Relaxed structures: F-43m AlSb(110) on Cmce Ba5Sb4(001)

6 cells of AlSb(110) on 2 of Ba5Sb4(001), with [1-10] along [010]; the film is strained by +4.0% and −3.7% in the plane and +0.5% along its normal. The learned potential PET-MAD placed the film on the substrate, for up to three pairs of terminations. DFT then relaxed up to 6 Å on each side of the interface, with the rest of the substrate held and the rest of the film rigid, and the same atoms of each slab alone.

The interface (66 Al, 50 Ba and 106 Sb atoms), relaxed in r2SCAN+rVV10:
222
Lattice="9.0642 0 0 0 17.8123 0 0 0 60.48" pbc="T T F"
Ba 5.839 2.749 7.434
Ba 1.31 6.173 7.426
Ba 1.307 11.656 7.434
Ba 5.842 15.079 7.426
Sb 3.596 0.01 7.815
Sb 8.128 8.916 7.815
Ba 0.122 0.006 8.671
Sb 8.874 3.468 8.69
Sb 4.34 5.451 8.684
Ba 4.654 8.912 8.671
Sb 4.342 12.374 8.69
Sb 8.872 14.357 8.684
Sb 5.645 0.003 9.84
Sb 1.113 8.909 9.84
Ba 2.875 2.602 10.271
Ba 7.412 6.309 10.265
Ba 7.407 11.508 10.271
Ba 2.88 15.215 10.265
Ba 7.499 2.565 11.79
Ba 2.969 6.341 11.788
Ba 2.967 11.471 11.79
Ba 7.501 15.247 11.788
Sb 1.024 0 12.23
Sb 5.556 8.906 12.23
Ba 4.532 0 13.26
Sb 4.532 3.538 13.26
Sb 0 5.368 13.26
Ba 0 8.906 13.26
Sb 0 12.444 13.26
Sb 4.532 14.274 13.26
Sb 8.041 0 14.289
Sb 3.509 8.906 14.289
Ba 1.54 2.603 14.771
Ba 6.072 6.304 14.771
Ba 6.072 11.509 14.771
Ba 1.54 15.21 14.771
Ba 6.072 2.603 16.302
Ba 1.54 6.304 16.302
Ba 1.54 11.509 16.302
Ba 6.072 15.21 16.302
Sb 3.509 0 16.784
Sb 8.041 8.906 16.784
Ba 0 0 17.813
Sb 0 3.538 17.813
Sb 4.532 5.368 17.813
Ba 4.532 8.906 17.813
Sb 4.532 12.444 17.813
Sb 0 14.274 17.813
Sb 5.556 0 18.843
Sb 1.024 8.906 18.843
Ba 2.992 2.603 19.324
Ba 7.524 6.304 19.324
Ba 7.524 11.509 19.324
Ba 2.992 15.21 19.324
Ba 7.524 2.603 20.856
Ba 2.992 6.304 20.856
Ba 2.992 11.509 20.856
Ba 7.524 15.21 20.856
Sb 1.024 0 21.337
Sb 5.556 8.906 21.337
Ba 4.532 0 22.366
Sb 4.532 3.538 22.366
Sb 0 5.368 22.366
Ba 0 8.906 22.366
Sb 0 12.444 22.366
Sb 4.532 14.274 22.366
Sb 8.041 0 23.396
Sb 3.509 8.906 23.396
Ba 1.507 15.263 23.744
Ba 1.474 2.538 23.761
Ba 6.113 11.391 23.877
Ba 6.153 6.339 24.029
Ba 6.18 15.173 25.315
Ba 6.174 2.485 25.427
Ba 1.633 6.393 25.426
Ba 1.641 11.472 25.363
Sb 3.473 17.681 25.802
Sb 7.975 8.846 25.878
Sb 0.065 3.546 26.701
Sb 0.116 14.385 26.687
Sb 4.793 12.163 26.873
Ba 8.957 17.758 27.517
Ba 4.621 8.911 27.633
Ba 3.052 2.625 27.772
Sb 4.763 5.445 27.756
Ba 3.186 14.808 27.793
Sb 0.899 9.15 27.939
Sb 5.363 17.676 28.024
Ba 7.992 6.156 28.62
Ba 7.638 12.126 28.581
Al 4.774 4.535 30.422
Sb 7.032 2.866 30.473
Sb 6.957 8.933 30.621
Al 0.426 9.94 30.629
Sb 6.979 14.995 30.573
Sb 2.768 8.67 30.691
Al 4.767 16.612 30.654
Sb 2.503 2.944 30.907
Sb 2.485 15.054 30.909
Al 0.161 3.996 31.409
Al 4.773 10.173 31.429
Al 0.143 16.113 31.423
Sb 0.287 11.902 32.707
Sb 4.824 5.919 32.828
Al 7.006 1.773 32.928
Al 6.95 7.555 32.945
Al 7.171 13.565 32.862
Sb 4.849 0.171 32.958
Sb 0.219 6.145 32.955
Al 2.625 7.434 33.018
Al 2.471 13.477 33.017
Sb 0.204 0.287 33.103
Al 2.586 1.572 33.121
Sb 4.837 12.185 33.06
Sb 2.526 9.049 35.149
Al 0.257 10.547 35.081
Al 4.823 16.433 35.146
Sb 7.054 3.146 35.202
Sb 2.523 3.162 35.228
Al 0.24 4.597 35.175
Al 4.805 4.581 35.151
Sb 7.057 9.059 35.151
Al 4.797 10.52 35.183
Sb 2.518 15.002 35.194
Sb 7.089 14.956 35.154
Al 0.246 16.447 35.21
Sb 0.264 0.154 37.363
Sb 4.796 0.154 37.363
Al 2.532 1.609 37.363
Al 7.064 1.609 37.363
Sb 0.264 6.091 37.363
Sb 4.796 6.091 37.363
Al 2.532 7.547 37.363
Al 7.064 7.547 37.363
Sb 0.264 12.029 37.363
Sb 4.796 12.029 37.363
Al 2.532 13.484 37.363
Al 7.064 13.484 37.363
Sb 2.53 3.123 39.555
Sb 7.062 3.123 39.555
Al 0.266 4.578 39.555
Al 4.798 4.578 39.555
Sb 2.53 9.06 39.555
Sb 7.062 9.06 39.555
Al 0.266 10.516 39.555
Al 4.798 10.516 39.555
Sb 2.53 14.997 39.555
Sb 7.062 14.997 39.555
Al 0.266 16.453 39.555
Al 4.798 16.453 39.555
Sb 0.264 0.154 41.746
Sb 4.796 0.154 41.746
Al 2.532 1.609 41.747
Al 7.064 1.609 41.747
Sb 0.264 6.091 41.746
Sb 4.796 6.091 41.746
Al 2.532 7.547 41.747
Al 7.064 7.547 41.747
Sb 0.264 12.029 41.746
Sb 4.796 12.029 41.746
Al 2.532 13.484 41.747
Al 7.064 13.484 41.747
Sb 2.53 3.123 43.938
Sb 7.062 3.123 43.938
Al 0.266 4.578 43.939
Al 4.798 4.578 43.939
Sb 2.53 9.06 43.938
Sb 7.062 9.06 43.938
Al 0.266 10.516 43.939
Al 4.798 10.516 43.939
Sb 2.53 14.997 43.938
Sb 7.062 14.997 43.938
Al 0.266 16.453 43.939
Al 4.798 16.453 43.939
Sb 0.264 0.154 46.13
Sb 4.796 0.154 46.13
Al 2.532 1.609 46.13
Al 7.064 1.609 46.13
Sb 0.264 6.091 46.13
Sb 4.796 6.091 46.13
Al 2.532 7.547 46.13
Al 7.064 7.547 46.13
Sb 0.264 12.029 46.13
Sb 4.796 12.029 46.13
Al 2.532 13.484 46.13
Al 7.064 13.484 46.13
Sb 2.533 3.097 48.347
Sb 7.065 3.097 48.347
Al 0.267 4.56 48.301
Al 4.799 4.56 48.301
Sb 2.533 9.034 48.347
Sb 7.065 9.034 48.347
Al 0.267 10.498 48.301
Al 4.799 10.498 48.301
Sb 2.533 14.972 48.347
Sb 7.065 14.972 48.347
Al 0.267 16.435 48.301
Al 4.799 16.435 48.301
Sb 0.268 0.171 50.479
Sb 4.8 0.171 50.479
Sb 0.268 6.108 50.479
Sb 4.8 6.108 50.479
Sb 0.268 12.046 50.479
Sb 4.8 12.046 50.479
Al 2.535 1.638 50.614
Al 7.067 1.638 50.614
Al 2.535 7.575 50.614
Al 7.067 7.575 50.614
Al 2.535 13.513 50.614
Al 7.067 13.513 50.614
Al 0.264 4.11 52.197
Al 4.796 4.11 52.197
Al 0.264 10.047 52.197
Al 4.796 10.047 52.197
Al 0.264 15.985 52.197
Al 4.796 15.985 52.197
Sb 2.529 2.907 52.964
Sb 7.061 2.907 52.964
Sb 2.529 8.844 52.964
Sb 7.061 8.844 52.964
Sb 2.529 14.782 52.964
Sb 7.061 14.782 52.964

The strained slab of F-43m AlSb(110) alone (66 Al and 66 Sb atoms), relaxed in r2SCAN+rVV10:
132
Lattice="9.0642 0 0 0 17.8123 0 0 0 35.84" pbc="T T F"
Sb 2.503 2.863 6.691
Sb 7.035 2.862 6.69
Sb 2.503 8.8 6.691
Sb 7.035 8.801 6.691
Sb 2.503 14.738 6.69
Sb 7.035 14.738 6.69
Al 0.237 4.072 7.461
Al 4.769 4.072 7.461
Al 0.237 10.009 7.461
Al 4.769 10.009 7.461
Al 0.237 15.947 7.461
Al 4.769 15.947 7.461
Al 2.504 1.603 9.057
Al 7.036 1.603 9.057
Al 2.504 7.54 9.057
Al 7.036 7.54 9.057
Al 2.504 13.478 9.057
Al 7.036 13.477 9.056
Sb 0.238 0.132 9.179
Sb 4.77 0.133 9.179
Sb 0.238 6.07 9.179
Sb 4.77 6.07 9.179
Sb 0.238 12.007 9.179
Sb 4.77 12.007 9.179
Sb 2.504 3.061 11.318
Sb 7.036 3.061 11.318
Sb 2.504 8.998 11.318
Sb 7.036 8.998 11.318
Sb 2.504 14.935 11.318
Sb 7.036 14.935 11.318
Al 0.238 4.526 11.365
Al 4.77 4.526 11.365
Al 0.238 10.463 11.365
Al 4.77 10.463 11.365
Al 0.238 16.4 11.366
Al 4.77 16.401 11.365
Sb 0.236 0.116 13.537
Sb 4.768 0.116 13.537
Al 2.504 1.571 13.537
Al 7.036 1.571 13.537
Sb 0.236 6.053 13.537
Sb 4.768 6.053 13.537
Al 2.504 7.509 13.537
Al 7.036 7.509 13.537
Sb 0.236 11.991 13.537
Sb 4.768 11.991 13.537
Al 2.504 13.446 13.537
Al 7.036 13.446 13.537
Sb 2.502 3.084 15.728
Sb 7.034 3.084 15.728
Al 0.238 4.54 15.729
Al 4.77 4.54 15.729
Sb 2.502 9.022 15.728
Sb 7.034 9.022 15.728
Al 0.238 10.478 15.729
Al 4.77 10.478 15.729
Sb 2.502 14.959 15.728
Sb 7.034 14.959 15.728
Al 0.238 16.415 15.729
Al 4.77 16.415 15.729
Sb 0.236 0.116 17.92
Sb 4.768 0.116 17.92
Al 2.504 1.571 17.921
Al 7.036 1.571 17.921
Sb 0.236 6.053 17.92
Sb 4.768 6.053 17.92
Al 2.504 7.509 17.921
Al 7.036 7.509 17.921
Sb 0.236 11.991 17.92
Sb 4.768 11.991 17.92
Al 2.504 13.446 17.921
Al 7.036 13.446 17.921
Sb 2.502 3.084 20.112
Sb 7.034 3.084 20.112
Al 0.238 4.54 20.112
Al 4.77 4.54 20.112
Sb 2.502 9.022 20.112
Sb 7.034 9.022 20.112
Al 0.238 10.478 20.112
Al 4.77 10.478 20.112
Sb 2.502 14.959 20.112
Sb 7.034 14.959 20.112
Al 0.238 16.415 20.112
Al 4.77 16.415 20.112
Sb 0.236 0.116 22.304
Sb 4.768 0.116 22.304
Al 2.504 1.571 22.304
Al 7.036 1.571 22.304
Sb 0.236 6.053 22.304
Sb 4.768 6.053 22.304
Al 2.504 7.509 22.304
Al 7.036 7.509 22.304
Sb 0.236 11.991 22.304
Sb 4.768 11.991 22.304
Al 2.504 13.446 22.304
Al 7.036 13.446 22.304
Sb 2.505 3.059 24.52
Sb 7.037 3.059 24.52
Al 0.239 4.522 24.475
Al 4.771 4.522 24.475
Sb 2.505 8.996 24.52
Sb 7.037 8.996 24.52
Al 0.239 10.459 24.475
Al 4.771 10.459 24.475
Sb 2.505 14.934 24.52
Sb 7.037 14.934 24.52
Al 0.239 16.397 24.475
Al 4.771 16.397 24.475
Sb 0.24 0.133 26.653
Sb 4.772 0.133 26.653
Sb 0.24 6.07 26.653
Sb 4.772 6.07 26.653
Sb 0.24 12.008 26.653
Sb 4.772 12.008 26.653
Al 2.507 1.6 26.787
Al 7.039 1.6 26.787
Al 2.507 7.537 26.787
Al 7.039 7.537 26.787
Al 2.507 13.475 26.787
Al 7.039 13.475 26.787
Al 0.236 4.072 28.37
Al 4.768 4.072 28.37
Al 0.236 10.009 28.37
Al 4.768 10.009 28.37
Al 0.236 15.947 28.37
Al 4.768 15.947 28.37
Sb 2.502 2.869 29.138
Sb 7.034 2.869 29.138
Sb 2.502 8.806 29.138
Sb 7.034 8.806 29.138
Sb 2.502 14.744 29.138
Sb 7.034 14.744 29.138
